Relaxed point defects in InGaSb2 (Pmc21)

Each is one defect in a periodic cell, named by the atoms that it adds and removes. Nearby atoms may have rearranged, and its site needn't be the most stable one. Unless it was free, the lattice is the bulk crystal's, which may come from another functional.

One Sb vacancy (Ga12In12Sb23, charge +3), relaxed in r2SCAN+rVV10:
47
Lattice="0 7.7213 -7.3414 0 7.7213 7.3414 13.3084 0 0" pbc="T T T"
Sb 2.159 6.503 -4.73
Sb 6.639 6.543 -4.69
Sb 11.115 6.499 -4.719
Sb 4.515 10.265 -4.555
Sb 8.792 10.257 -4.557
In 4.429 5.181 -3.667
In 8.842 5.171 -3.672
Ga 6.65 8.945 -3.657
In 13.294 5.13 -3.605
Ga 2.72 8.713 -3.527
Ga 10.586 8.712 -3.518
Sb 2.327 1.148 -1.042
Sb 11.012 1.148 -1.047
Sb 6.663 1.161 -1.033
Sb 2.271 8.899 -0.972
Sb 6.661 8.913 -1.015
Sb 11.056 8.903 -0.969
Sb 4.467 5.245 -0.855
Sb 8.838 5.236 -0.861
Sb 0.003 5.306 -0.777
Sb 4.464 12.951 -0.798
Sb 8.848 12.956 -0.799
Sb 13.306 12.959 -0.811
In 0.017 2.556 -0.56
In 0.012 10.259 -0.052
In 4.499 2.581 -0.03
In 8.837 2.573 -0.031
Ga 2.28 6.449 -0.019
Ga 11.029 6.444 -0.034
Ga 6.658 6.494 -0.004
In 4.485 10.29 0.044
In 8.838 10.294 0.036
Ga 2.247 14.167 -0.038
Ga 6.656 14.212 0.015
Ga 11.065 14.174 -0.03
Sb 2.321 6.523 2.62
Sb 10.976 6.515 2.607
Sb 6.654 6.561 2.642
Sb 4.449 10.224 2.844
Sb 8.849 10.219 2.836
Sb 13.303 10.178 2.795
Ga 2.247 8.977 3.626
Ga 11.053 8.968 3.616
Ga 6.653 8.983 3.668
In 4.497 5.183 3.755
In 8.806 5.176 3.754
In 13.302 5.7 3.795

One Sb vacancy (Ga12In12Sb23, charge -3), relaxed in r2SCAN+rVV10:
47
Lattice="0 7.7213 -7.3414 0 7.7213 7.3414 13.3084 0 0" pbc="T T T"
Sb 6.662 6.529 -4.661
Sb 2.17 6.74 -4.687
Sb 11.13 6.716 -4.689
Sb 4.474 10.281 -4.478
Sb 8.815 10.282 -4.479
In 13.282 10.456 -4.463
In 0.004 5.247 -3.706
In 8.974 5.221 -3.662
In 4.339 5.253 -3.664
Ga 6.65 9.003 -3.677
Ga 2.166 9.249 -3.615
Ga 11.106 9.219 -3.603
Sb 13.303 12.972 -1.173
Sb 2.151 1.231 -1.029
Sb 6.653 1.24 -1.012
Sb 11.167 1.232 -1.017
Sb 2.229 8.945 -0.954
Sb 6.657 8.965 -0.999
Sb 0.008 5.388 -0.905
Sb 11.087 8.924 -0.941
Sb 8.899 13.045 -0.852
Sb 4.398 13.056 -0.854
Sb 4.401 5.287 -0.819
Sb 8.901 5.278 -0.817
In 4.393 2.572 0.021
In 8.913 2.565 0.02
Ga 6.653 6.505 -0.003
In 0.003 10.412 0.005
In 4.424 10.363 0.018
In 8.896 10.351 0.025
Ga 2.083 14.203 -0.022
Ga 6.65 14.227 -0.002
Ga 11.212 14.199 -0.023
In 0.007 2.75 0.092
Ga 2.22 6.543 0.15
Ga 11.097 6.514 0.156
Sb 6.658 6.608 2.67
Sb 1.84 6.311 2.778
Sb 11.487 6.278 2.786
Sb 13.304 10.235 2.844
Sb 4.365 10.235 2.851
Sb 8.955 10.204 2.858
In 4.337 5.307 3.62
In 8.975 5.305 3.623
Ga 2.173 8.842 3.631
Ga 11.149 8.81 3.647
Ga 6.654 9.069 3.648

One Sb vacancy (Ga12In12Sb23, charge +1), loosely relaxed in r2SCAN+rVV10:
47
Lattice="0 7.7213 -7.3414 0 7.7213 7.3414 13.3084 0 0" pbc="T T T"
Sb 6.603 6.544 -4.705
Sb 11.144 6.541 -4.716
Sb 2.222 6.51 -4.611
Sb 8.862 10.162 -4.504
Sb 0.043 10.321 -4.469
Sb 4.376 10.322 -4.472
In 0.007 5.099 -3.671
In 4.434 5.092 -3.665
In 8.87 5.225 -3.666
Ga 2.211 8.993 -3.69
Ga 6.59 9.009 -3.667
Ga 11.135 9.002 -3.671
Sb 2.221 1.126 -0.951
Sb 6.68 1.201 -1.024
Sb 11.078 1.21 -1.029
Sb 6.674 8.919 -1.013
Sb 11.11 8.912 -1.016
Sb 2.236 8.966 -1.019
Sb 0.032 12.99 -0.882
Sb 4.403 12.982 -0.909
Sb 4.521 5.166 -0.831
Sb 13.233 5.169 -0.834
Sb 8.876 5.275 -0.812
Sb 8.87 12.969 -0.841
Ga 2.225 6.407 -0.551
In 8.877 2.586 0.02
In 4.476 10.31 -0.011
In 8.894 10.292 0.002
In 13.304 10.309 -0.018
Ga 6.636 14.206 -0.036
Ga 11.094 14.215 -0.045
In 4.45 2.486 0.059
In 13.305 2.49 0.06
Ga 6.666 6.514 0.055
Ga 11.085 6.51 0.062
Ga 2.23 14.132 0.098
Sb 6.46 6.456 2.706
Sb 11.266 6.463 2.715
Sb 0.038 10.098 2.8
Sb 4.414 10.092 2.811
Sb 8.872 10.219 2.83
In 0.573 5.387 3.622
In 3.801 5.399 3.588
Ga 6.668 8.924 3.647
Ga 11.079 8.944 3.64
In 8.854 5.141 3.673
Ga 2.221 8.902 3.75

One Sb vacancy (Ga12In12Sb23, charge -1), loosely relaxed in r2SCAN+rVV10:
47
Lattice="0 7.7213 -7.3414 0 7.7213 7.3414 13.3084 0 0" pbc="T T T"
Sb 2.216 6.521 -4.668
Sb 6.569 6.532 -4.679
Sb 11.167 6.528 -4.73
Sb 8.878 10.169 -4.53
Sb 0.082 10.283 -4.537
Sb 4.373 10.358 -4.505
In 8.872 5.223 -3.689
Ga 2.247 8.985 -3.67
Ga 6.587 9.027 -3.672
Ga 11.151 9.005 -3.681
In 0.041 5.095 -3.629
In 4.375 5.11 -3.581
Sb 11.11 1.209 -1.067
Sb 2.225 1.145 -1.027
Sb 6.647 1.207 -1.042
Sb 2.229 8.74 -1.016
Sb 6.63 8.915 -1.01
Sb 11.132 8.911 -1.019
Sb 0.052 12.977 -0.932
Sb 4.407 12.969 -0.917
Sb 8.863 12.989 -0.865
Sb 0.102 5.287 -0.818
Sb 4.287 5.303 -0.755
Sb 8.866 5.269 -0.836
In 0.102 10.286 -0.073
In 4.355 10.286 -0.05
Ga 11.13 14.198 -0.072
In 0.014 2.585 -0.035
In 4.426 2.59 -0.007
In 8.879 2.564 -0.025
Ga 6.587 6.443 -0.017
Ga 11.139 6.438 -0.022
In 8.881 10.28 -0.048
Ga 6.602 14.2 -0.023
Ga 2.235 14.172 0.05
Ga 2.139 6.544 0.747
Sb 6.456 6.466 2.66
Sb 11.277 6.469 2.656
Sb 0.133 10.076 2.773
Sb 4.388 10.107 2.801
Sb 8.891 10.214 2.793
In 0.581 5.364 3.536
In 8.853 5.169 3.635
In 3.755 5.485 3.576
Ga 2.277 8.601 3.629
Ga 6.653 8.94 3.613
Ga 11.134 8.958 3.587

One Sb vacancy (Ga12In12Sb23, charge -2, atomic moments summing to 0.5 μB), relaxed in r2SCAN+rVV10:
47
Lattice="0 7.7213 -7.3414 0 7.7213 7.3414 13.3084 0 0" pbc="T T T"
Sb 2.163 6.739 -4.694
Sb 11.146 6.699 -4.724
Sb 6.66 6.512 -4.647
Sb 4.474 10.262 -4.475
Sb 8.821 10.276 -4.495
In 13.302 10.583 -4.412
In 0.005 5.238 -3.706
In 8.981 5.211 -3.66
Ga 6.646 8.981 -3.656
In 4.318 5.239 -3.649
Ga 2.15 9.237 -3.597
Ga 11.1 9.185 -3.648
Sb 0.008 12.972 -1.201
Sb 11.161 1.239 -1.021
Sb 2.14 1.251 -0.991
Sb 6.653 1.252 -1.014
Sb 11.099 8.938 -0.981
Sb 6.657 8.975 -0.988
Sb 0.01 5.375 -0.915
Sb 2.236 8.926 -0.945
Sb 8.888 13.049 -0.85
Sb 4.411 5.289 -0.806
Sb 8.913 5.291 -0.82
Sb 4.41 13.055 -0.828
Ga 11.205 14.201 -0.054
In 4.402 2.581 0.027
In 8.909 2.579 0.009
Ga 6.66 6.513 -0.004
In 0.016 10.419 -0.016
In 4.42 10.368 0.035
In 8.904 10.363 0.007
Ga 2.092 14.212 -0.025
Ga 6.65 14.249 0.015
In 13.281 2.755 0.11
Ga 2.206 6.518 0.147
Ga 11.119 6.524 0.132
Sb 6.658 6.604 2.667
Sb 1.833 6.289 2.784
Sb 11.517 6.28 2.763
Sb 8.958 10.197 2.841
Sb 13.302 10.245 2.82
Sb 4.344 10.214 2.87
In 8.975 5.292 3.63
Ga 11.158 8.819 3.646
Ga 6.647 9.064 3.646
In 4.344 5.274 3.651
Ga 2.131 8.836 3.662

One Ga vacancy (Ga11In12Sb24, charge -3), relaxed in r2SCAN+rVV10:
47
Lattice="0 7.7213 -7.3414 0 7.7213 7.3414 13.3084 0 0" pbc="T T T"
Sb 6.617 6.53 -4.675
Sb 11.123 6.529 -4.676
Sb 2.216 6.534 -4.635
Sb 0.007 10.226 -4.531
Sb 4.412 10.23 -4.536
Sb 8.864 10.194 -4.521
In 8.87 5.177 -3.673
Ga 6.618 8.99 -3.666
Ga 11.111 8.986 -3.664
Ga 2.215 8.998 -3.572
In 0.002 5.128 -3.533
In 4.432 5.124 -3.536
Sb 2.217 1.223 -0.965
Sb 6.638 1.186 -1.042
Sb 11.117 1.191 -1.042
Sb 6.613 8.901 -0.997
Sb 11.127 8.9 -0.992
Sb 2.22 8.575 -0.949
Sb 8.873 5.263 -0.841
Sb 0.014 12.956 -0.833
Sb 4.417 12.963 -0.838
Sb 8.873 12.962 -0.841
Sb 0.244 5.407 -0.736
Sb 4.195 5.395 -0.739
Ga 6.563 6.388 -0.086
Ga 11.183 6.389 -0.077
In 4.282 10.239 -0.053
In 8.876 2.557 -0.03
In 4.461 2.691 -0.048
In 13.289 2.701 -0.044
In 0.15 10.233 -0.048
In 8.871 10.249 -0.018
Ga 2.216 14.227 0.047
Ga 6.637 14.198 -0.002
Ga 11.111 14.202 -0.003
Sb 2.213 6.558 2.348
Sb 6.613 6.499 2.617
Sb 11.123 6.502 2.622
Sb 0.037 10.191 2.813
Sb 4.38 10.188 2.81
Sb 8.861 10.193 2.821
Ga 6.616 8.95 3.618
Ga 11.112 8.952 3.619
In 0.134 5.222 3.662
In 4.293 5.225 3.659
In 8.868 5.184 3.656
Ga 2.21 8.815 3.701

One Ga vacancy (Ga11In12Sb24, charge -2, atomic moments summing to 0.5 μB), loosely relaxed in r2SCAN+rVV10:
47
Lattice="0 7.7213 -7.3414 0 7.7213 7.3414 13.3084 0 0" pbc="T T T"
Sb 2.214 6.522 -4.663
Sb 6.617 6.533 -4.679
Sb 11.122 6.531 -4.677
Sb 0.006 10.229 -4.515
Sb 4.415 10.235 -4.518
Sb 8.866 10.202 -4.527
In 8.868 5.183 -3.68
Ga 6.63 8.996 -3.672
Ga 11.099 8.992 -3.669
In 4.43 5.144 -3.562
Ga 2.215 8.976 -3.606
In 0.004 5.15 -3.548
Sb 2.214 1.199 -0.978
Sb 6.604 1.195 -1.036
Sb 11.144 1.196 -1.033
Sb 2.221 8.553 -0.972
Sb 6.637 8.907 -1.005
Sb 11.102 8.907 -1.002
Sb 8.881 5.229 -0.851
Sb 0.246 5.444 -0.754
Sb 4.217 5.432 -0.767
Sb 0.036 12.929 -0.849
Sb 4.397 12.936 -0.85
Sb 8.874 12.987 -0.84
Ga 6.594 6.399 -0.07
Ga 11.166 6.399 -0.064
In 8.873 2.521 -0.032
In 0.014 2.693 -0.024
In 4.422 2.684 -0.029
In 0.118 10.195 -0.024
In 4.318 10.203 -0.023
In 8.872 10.274 -0.007
Ga 2.215 14.195 0.041
Ga 6.616 14.186 -0.001
Ga 11.132 14.185 0.003
Sb 2.211 6.57 2.364
Sb 6.621 6.498 2.627
Sb 11.113 6.506 2.632
Sb 0.02 10.202 2.827
Sb 4.391 10.191 2.828
Sb 8.859 10.199 2.825
Ga 6.622 8.952 3.627
Ga 11.102 8.957 3.631
In 0.123 5.235 3.657
In 4.299 5.238 3.656
In 8.867 5.185 3.663
Ga 2.202 8.847 3.699

One In vacancy (Ga12In11Sb24, charge -3), loosely relaxed in r2SCAN+rVV10:
47
Lattice="0 7.7213 -7.3414 0 7.7213 7.3414 13.3084 0 0" pbc="T T T"
Sb 13.306 10.179 -4.867
Sb 2.195 6.543 -4.696
Sb 6.66 6.516 -4.697
Sb 11.121 6.542 -4.693
Sb 4.41 10.18 -4.535
Sb 8.892 10.188 -4.536
In 4.409 5.168 -3.658
In 8.907 5.169 -3.652
Ga 2.105 9.021 -3.714
Ga 6.654 8.979 -3.688
Ga 11.201 9.022 -3.713
In 0.005 5.177 -3.538
Sb 6.661 1.229 -1.011
Sb 2.198 8.91 -1.041
Sb 6.662 8.937 -1.009
Sb 11.116 8.909 -1.038
Sb 1.819 1.361 -0.904
Sb 11.495 1.357 -0.909
Sb 13.304 12.948 -0.856
Sb 4.401 12.999 -0.854
Sb 8.908 13.004 -0.859
Sb 4.404 5.227 -0.823
Sb 8.907 5.23 -0.816
Sb 0.005 4.937 -0.717
In 4.285 2.472 -0.062
In 9.033 2.477 -0.062
Ga 2.104 6.45 -0.053
Ga 11.215 6.45 -0.05
Ga 2.18 14.321 -0.052
Ga 6.656 6.455 -0.036
In 0.003 10.288 0.025
In 4.4 10.293 0.004
In 8.917 10.301 0.008
Ga 6.656 14.209 -0.042
Ga 11.124 14.326 -0.049
Sb 2.171 6.542 2.646
Sb 6.653 6.524 2.644
Sb 11.143 6.548 2.644
Sb 0 10.217 2.83
Sb 4.396 10.181 2.844
Sb 8.906 10.184 2.845
In 0.001 5.012 3.647
In 4.399 5.158 3.641
In 8.913 5.166 3.638
Ga 6.653 8.977 3.654
Ga 2.18 8.936 3.794
Ga 11.13 8.946 3.789

One In vacancy (Ga12In11Sb24, charge -2, atomic moments summing to 0.6 μB), loosely relaxed in r2SCAN+rVV10:
47
Lattice="0 7.7213 -7.3414 0 7.7213 7.3414 13.3084 0 0" pbc="T T T"
Sb 13.301 10.186 -4.887
Sb 6.661 6.524 -4.703
Sb 11.124 6.548 -4.691
Sb 2.196 6.551 -4.695
Sb 4.408 10.18 -4.537
Sb 8.888 10.187 -4.537
In 4.417 5.18 -3.663
In 8.902 5.181 -3.656
Ga 2.097 9.038 -3.714
Ga 6.648 8.986 -3.685
Ga 11.197 9.037 -3.711
In 0.008 5.168 -3.564
Sb 6.663 1.205 -1.012
Sb 2.18 8.887 -1.046
Sb 6.661 8.94 -1.01
Sb 11.136 8.89 -1.041
Sb 1.819 1.388 -0.907
Sb 11.498 1.38 -0.907
Sb 4.385 12.996 -0.858
Sb 8.923 13 -0.859
Sb 13.306 12.957 -0.863
Sb 4.421 5.221 -0.829
Sb 8.891 5.225 -0.822
Sb 0.003 4.953 -0.743
In 4.3 2.458 -0.061
In 9.021 2.463 -0.059
Ga 2.134 6.416 -0.026
Ga 11.181 6.42 -0.022
Ga 6.655 6.461 -0.021
In 0.006 10.281 0.029
In 4.39 10.276 0.001
In 8.928 10.284 0.004
Ga 6.654 14.176 -0.043
Ga 2.174 14.321 -0.042
Ga 11.129 14.323 -0.038
Sb 2.177 6.547 2.658
Sb 6.654 6.527 2.65
Sb 11.138 6.554 2.657
Sb 0.001 10.205 2.823
Sb 4.402 10.186 2.838
Sb 8.906 10.191 2.838
In 0.001 5.024 3.645
In 4.404 5.161 3.643
In 8.91 5.168 3.641
Ga 6.655 8.986 3.658
Ga 2.192 8.958 3.797
Ga 11.119 8.968 3.797

One interstitial Sb atom (Ga12In12Sb25, charge +1), loosely relaxed in r2SCAN+rVV10:
49
Lattice="0 7.7213 -7.3414 0 7.7213 7.3414 13.3084 0 0" pbc="T T T"
Sb 2.246 6.542 -4.689
Sb 11.094 6.52 -4.699
Sb 6.659 6.43 -4.646
Sb 4.622 10.126 -4.407
Sb 8.726 10.095 -4.43
In 0.022 5.172 -3.736
In 4.42 5.124 -3.611
In 8.905 5.145 -3.613
Ga 6.665 8.794 -3.551
Ga 2.346 8.949 -3.608
Ga 10.998 8.915 -3.612
Sb 2.283 1.124 -0.989
Sb 6.626 1.141 -0.993
Sb 10.968 1.099 -1.028
Sb 2.215 8.881 -0.977
Sb 11.074 8.882 -0.98
Sb 0 5.293 -0.929
Sb 6.65 8.841 -0.926
Sb 4.448 5.191 -0.79
Sb 8.863 5.185 -0.791
Sb 0.004 12.888 -0.782
Sb 4.45 12.921 -0.791
Sb 8.854 12.923 -0.82
In 13.256 2.547 -0.373
Ga 2.234 6.422 -0.004
Ga 11.081 6.423 -0.008
In 4.437 10.246 0.036
In 8.856 10.26 0.03
Ga 2.227 14.136 0.011
Ga 11.083 14.123 -0.005
Ga 6.656 14.169 0.038
In 4.472 2.535 0.116
In 8.801 2.52 0.092
Ga 6.659 6.42 0.062
In 13.301 10.202 0.054
Sb 1.426 3.149 2.191
Sb 11.915 3.143 2.242
Sb 2.308 6.528 2.674
Sb 6.68 6.518 2.703
Sb 11.029 6.57 2.661
Sb 4.439 10.181 2.848
Sb 8.831 10.216 2.842
Sb 13.305 10.171 2.874
In 4.517 5.102 3.735
In 8.854 5.085 3.703
Ga 2.244 8.966 3.698
Ga 6.649 8.951 3.703
Ga 11.029 9 3.669
In 13.306 5.341 3.769

One interstitial Sb atom (Ga12In12Sb25, charge +3), relaxed in r2SCAN+rVV10:
49
Lattice="0 7.7213 -7.3414 0 7.7213 7.3414 13.3084 0 0" pbc="T T T"
Sb 2.233 6.537 -4.734
Sb 6.619 6.517 -4.69
Sb 11.149 6.519 -4.688
Sb 4.445 10.149 -4.477
Sb 13.278 10.133 -4.471
Sb 8.863 10.176 -4.488
In 0.067 5.145 -3.703
In 4.4 5.133 -3.715
In 8.886 5.279 -3.687
Ga 2.205 8.934 -3.681
Ga 6.677 8.931 -3.672
Ga 11.04 8.927 -3.65
Sb 2.217 1.138 -0.997
Sb 6.62 1.253 -1.016
Sb 11.116 1.262 -1.018
Sb 2.2 8.932 -1.036
Sb 6.665 8.909 -0.977
Sb 11.069 8.912 -0.958
Sb 0.187 5.145 -0.893
Sb 4.27 5.15 -0.907
Sb 8.862 13.258 -0.902
Sb 8.895 5.228 -0.83
Sb 4.446 12.948 -0.827
Sb 13.274 12.96 -0.829
Ga 6.426 6.35 -0.093
Ga 11.363 6.361 -0.078
In 8.857 10.646 -0.053
In 8.869 2.517 0.05
Ga 2.228 6.544 0.017
In 4.406 10.277 0.041
Ga 2.215 14.157 -0.033
Ga 6.576 14.289 0.005
Ga 11.145 14.299 0.003
In 0.038 2.509 0.06
In 4.393 2.519 0.05
In 0.015 10.298 0.051
Sb 8.871 7.722 0.995
Sb 6.6 6.512 2.64
Sb 11.165 6.521 2.642
Sb 2.231 6.533 2.651
Sb 0.045 10.195 2.844
Sb 4.395 10.179 2.835
Sb 8.866 10.205 2.86
In 0.103 5.06 3.721
In 4.346 5.069 3.722
In 8.883 5.133 3.659
Ga 2.218 8.942 3.705
Ga 6.588 8.981 3.681
Ga 11.16 8.993 3.679

One interstitial Sb atom (Ga12In12Sb25, charge -1), relaxed in r2SCAN+rVV10:
49
Lattice="0 7.7213 -7.3414 0 7.7213 7.3414 13.3084 0 0" pbc="T T T"
Sb 2.249 6.472 -4.71
Sb 6.646 6.501 -4.677
Sb 11.061 6.482 -4.707
Sb 4.591 10.142 -4.425
Sb 8.704 10.154 -4.428
In -0.001 5.194 -3.677
In 4.458 5.136 -3.6
In 8.841 5.154 -3.61
Ga 2.348 8.85 -3.629
Ga 10.948 8.868 -3.638
Ga 6.652 8.855 -3.546
Sb 11.075 1.127 -1.042
Sb 6.659 1.15 -1.009
Sb 2.232 8.847 -0.991
Sb 11.085 8.854 -1.006
Sb 13.298 5.238 -0.873
Sb 6.657 8.804 -0.925
Sb 4.416 5.156 -0.778
Sb 8.868 5.165 -0.785
Sb 0 12.873 -0.81
Sb 4.45 12.901 -0.842
Sb 8.858 12.901 -0.839
In 0.03 2.519 -0.11
Ga 2.21 6.422 0.046
Ga 11.077 6.431 0.042
In 0.002 10.199 0.023
In 4.447 10.238 0.016
In 8.872 10.232 0.021
Ga 2.23 14.139 -0.036
Ga 11.079 14.132 -0.03
Ga 6.653 14.163 -0.01
In 4.43 2.471 0.093
In 8.882 2.484 0.092
Ga 6.642 6.373 0.062
Sb 1.483 3.102 2.348
Sb 11.824 3.129 2.363
Sb 6.662 6.479 2.707
Sb 2.216 6.642 2.701
Sb 11.07 6.696 2.694
Sb 4.523 10.231 2.829
Sb 8.804 10.248 2.839
Sb 0.014 10.24 2.853
Ga 2.3 9.06 3.621
In 4.4 5.136 3.674
In 8.924 5.145 3.677
In 13.28 5.236 3.743
Ga 6.669 8.914 3.685
Ga 11.038 9.098 3.653
Sb 2.262 8.843 6.261

One interstitial Sb atom (Ga12In12Sb25, charge -3), relaxed in r2SCAN+rVV10:
49
Lattice="0 7.7213 -7.3414 0 7.7213 7.3414 13.3084 0 0" pbc="T T T"
Sb 2.422 6.429 -4.781
Sb 6.454 6.445 -4.771
Sb 11.101 6.634 -4.785
Sb 4.396 10.21 -4.556
Sb 0.258 10.026 -4.313
Sb 8.595 10.032 -4.343
Ga 11.09 9.088 -3.766
In 4.445 4.838 -3.685
In 0.081 5.399 -3.701
In 8.805 5.409 -3.725
Ga 2.407 8.753 -3.63
Ga 6.422 8.797 -3.649
Sb 2.14 1.168 -1.062
Sb 11.074 8.781 -1.084
Sb 6.707 1.168 -1.044
Sb 11.08 1.323 -0.967
Sb 2.252 8.857 -0.981
Sb 6.581 8.877 -0.994
Sb 4.392 5.166 -0.876
Sb 8.805 5.3 -0.892
Sb 13.256 5.274 -0.87
Sb 4.393 12.937 -0.906
Sb 8.844 12.917 -0.917
Sb 13.244 12.925 -0.937
In 8.899 10.225 -0.053
In 13.249 10.236 -0.07
Ga 2.176 14.166 -0.093
Ga 6.613 14.165 -0.079
Ga 11.047 14.234 -0.13
In 4.417 2.462 -0.049
Ga 2.184 6.411 -0.031
Ga 6.587 6.438 -0.037
In 4.416 10.281 0.039
In 0.024 2.596 0.188
In 8.844 2.635 0.166
Ga 11.015 6.408 0.288
Sb 11.112 4.073 1.738
Sb 2.095 6.435 2.625
Sb 6.74 6.435 2.628
Sb 4.444 9.918 2.826
Sb 0.088 10.435 2.786
Sb 8.775 10.442 2.805
Sb 11.018 7.24 2.878
In 4.417 5.175 3.613
In 9.087 5.171 3.576
In 13.035 5.224 3.556
Ga 2.113 8.871 3.627
Ga 6.773 8.869 3.634
Ga 11.094 9.612 3.793

One interstitial Sb atom (Ga12In12Sb25, charge +2, atomic moments summing to 0.5 μB), relaxed in r2SCAN+rVV10:
49
Lattice="0 7.7213 -7.3414 0 7.7213 7.3414 13.3084 0 0" pbc="T T T"
Sb 2.212 6.526 -4.712
Sb 6.614 6.519 -4.697
Sb 11.143 6.521 -4.694
Sb 0.005 10.155 -4.494
Sb 4.434 10.154 -4.489
Sb 8.876 10.168 -4.492
In 0.045 5.125 -3.695
In 4.396 5.126 -3.718
In 8.879 5.287 -3.667
Ga 2.218 8.928 -3.672
Ga 6.662 8.941 -3.682
Ga 11.094 8.943 -3.676
Sb 2.224 1.135 -1.012
Sb 6.624 1.246 -1.008
Sb 11.122 1.254 -1.01
Sb 2.231 8.924 -1.024
Sb 6.679 8.915 -0.994
Sb 11.111 8.948 -1.011
Sb 0.141 5.167 -0.892
Sb 4.293 5.172 -0.91
Sb 8.861 13.223 -0.908
Sb 8.893 5.252 -0.812
Sb 4.427 12.938 -0.808
Sb 13.301 12.961 -0.811
Ga 6.441 6.377 -0.051
Ga 11.326 6.436 -0.064
In 8.902 10.585 -0.116
In 0.054 2.527 0.038
In 4.393 2.536 0.033
In 8.873 2.532 0.042
Ga 2.22 6.526 0.002
In 0.037 10.29 0.026
In 4.437 10.266 0.046
Ga 2.225 14.171 -0.004
Ga 6.58 14.271 -0.005
Ga 11.144 14.28 -0.006
Sb 8.852 7.728 1.103
Sb 2.199 6.528 2.639
Sb 6.528 6.481 2.663
Sb 11.168 6.504 2.653
Sb 0.031 10.181 2.828
Sb 4.404 10.167 2.843
Sb 8.865 10.224 2.842
In 8.847 5.137 3.64
In 0.098 5.07 3.743
In 4.307 5.07 3.747
Ga 2.212 8.937 3.689
Ga 6.603 8.956 3.685
Ga 11.145 8.978 3.679

One interstitial Sb atom (Ga12In12Sb25, charge -2, atomic moments summing to 0.5 μB), relaxed in r2SCAN+rVV10:
49
Lattice="0 7.7213 -7.3414 0 7.7213 7.3414 13.3084 0 0" pbc="T T T"
Sb 2.383 6.402 -4.762
Sb 11.099 6.625 -4.777
Sb 6.483 6.426 -4.749
Sb 4.405 10.205 -4.537
Sb 8.615 10.052 -4.36
Sb 0.265 10.029 -4.342
Ga 11.096 9.067 -3.759
In 4.442 4.861 -3.67
In 0.051 5.355 -3.685
In 8.826 5.382 -3.705
Ga 6.439 8.788 -3.658
Ga 2.415 8.739 -3.645
Sb 11.076 8.865 -1.082
Sb 2.149 1.174 -1.047
Sb 6.688 1.172 -1.036
Sb 11.073 1.299 -0.998
Sb 2.259 8.87 -0.998
Sb 6.582 8.885 -1.012
Sb 4.381 5.17 -0.863
Sb 8.807 5.292 -0.871
Sb 13.256 5.271 -0.853
Sb 4.397 12.944 -0.893
Sb 8.847 12.933 -0.912
Sb 13.25 12.94 -0.922
In 13.283 10.255 -0.065
Ga 2.18 14.172 -0.077
Ga 6.62 14.169 -0.067
Ga 11.05 14.228 -0.116
In 4.415 2.476 -0.026
Ga 2.182 6.434 -0.032
Ga 6.584 6.45 -0.036
In 8.867 10.248 -0.048
In 4.423 10.289 0.037
In 8.843 2.615 0.142
In 0.013 2.585 0.159
Ga 11.017 6.491 0.176
Sb 11.124 4.088 1.777
Sb 2.113 6.45 2.623
Sb 6.72 6.45 2.627
Sb 11.032 7.149 2.819
Sb 4.432 9.946 2.828
Sb 0.082 10.401 2.784
Sb 8.756 10.423 2.802
In 4.416 5.173 3.629
In 9.039 5.172 3.591
In 13.094 5.2 3.578
Ga 2.124 8.879 3.642
Ga 6.74 8.877 3.642
Ga 11.075 9.548 3.734

One interstitial Ga atom (Ga25In24Sb48, charge +1), relaxed in r2SCAN+rVV10:
97
Lattice="13.3084 -7.7213 0 13.3084 7.7213 0 0 -7.7213 14.6828" pbc="T T T"
In 8.874 -5.139 0.01
Ga 6.656 -1.214 0.002
Ga 11.095 -1.213 0.003
In 4.443 2.569 0.02
In 8.875 2.59 0.008
In 13.307 2.572 0.022
Sb 2.213 -1.146 2.632
Sb 15.537 -1.145 2.632
Sb 19.954 -1.137 2.625
Sb 24.413 -1.137 2.625
Sb 6.65 -1.138 2.661
Sb 11.101 -1.135 2.662
Sb 8.874 -5.192 2.836
Sb 13.311 -5.206 2.815
Sb 17.746 -5.196 2.845
Sb 8.874 2.533 2.837
Sb 13.31 2.528 2.847
Sb 17.745 2.516 2.816
Ga 11.094 -6.424 3.648
Ga 15.526 -6.432 3.648
In 4.424 -2.515 3.643
In 13.327 -2.515 3.64
In 22.184 -2.482 3.629
Ga 15.528 1.29 3.649
Ga 19.962 1.297 3.65
In 8.875 -2.496 3.661
In 17.749 -2.501 3.671
Ga 6.661 1.305 3.665
Ga 11.087 1.306 3.667
In 13.31 5.222 3.675
Sb 6.644 -6.486 6.311
Sb 11.109 -6.485 6.308
Sb 15.543 -6.527 6.304
Sb 19.98 -6.511 6.341
Sb 11.077 1.211 6.343
Sb 15.519 1.193 6.305
Sb 22.187 -2.328 6.45
Sb 13.29 -10.188 6.498
Sb 4.349 -2.502 6.464
Sb 8.878 -2.484 6.506
Sb 13.41 -2.503 6.462
Sb 17.778 -2.469 6.495
Ga 15.49 -8.955 7.33
Ga 11.115 -8.916 7.332
In 4.412 -5.172 7.349
In 13.34 -5.173 7.348
In 22.182 -4.977 7.29
Ga 6.552 -1.302 7.29
Ga 11.208 -1.304 7.288
Ga 15.578 -1.235 7.328
Ga 19.95 -1.196 7.334
In 8.876 -5.179 7.362
In 17.742 -5.157 7.356
In 13.318 2.565 7.354
Ga 8.876 -0.023 8.508
Sb 6.648 -8.876 9.987
Sb 11.104 -8.873 9.986
Sb 15.525 -8.864 9.981
Sb 19.918 -8.902 10
Sb 11.143 -1.181 9.998
Sb 15.533 -1.145 9.979
Sb 13.33 -12.911 10.17
Sb 4.439 -5.23 10.162
Sb 8.875 -5.219 10.177
Sb 13.311 -5.231 10.162
Sb 17.729 -5.187 10.172
Sb 22.184 -5.167 10.163
In 17.677 -10.288 11.048
In 8.877 -10.178 11.045
In 13.316 -10.226 11.027
Ga 2.222 -6.436 11.007
Ga 6.656 -6.437 11.01
Ga 11.093 -6.437 11.012
Ga 15.528 -6.434 11.009
Ga 19.94 -6.418 10.993
Ga 24.428 -6.418 10.991
In 13.381 -2.568 11.048
In 8.876 -2.542 11.034
In 17.742 -2.504 11.028
Sb 19.969 -6.489 13.648
Sb 24.398 -6.485 13.645
Sb 2.223 -6.497 13.658
Sb 6.66 -6.499 13.665
Sb 11.091 -6.497 13.667
Sb 15.526 -6.495 13.66
Sb 13.309 -10.163 13.845
Sb 8.877 -2.441 13.849
Sb 17.749 -2.441 13.846
Sb 8.876 -10.165 13.864
Sb 17.743 -10.178 13.856
Sb 13.314 -2.454 13.857
In 13.315 -12.857 14.677
Ga 2.22 -8.938 14.662
Ga 15.528 -8.938 14.662
Ga 19.958 -8.928 14.652
Ga 24.41 -8.924 14.652
In 17.744 -5.135 14.679
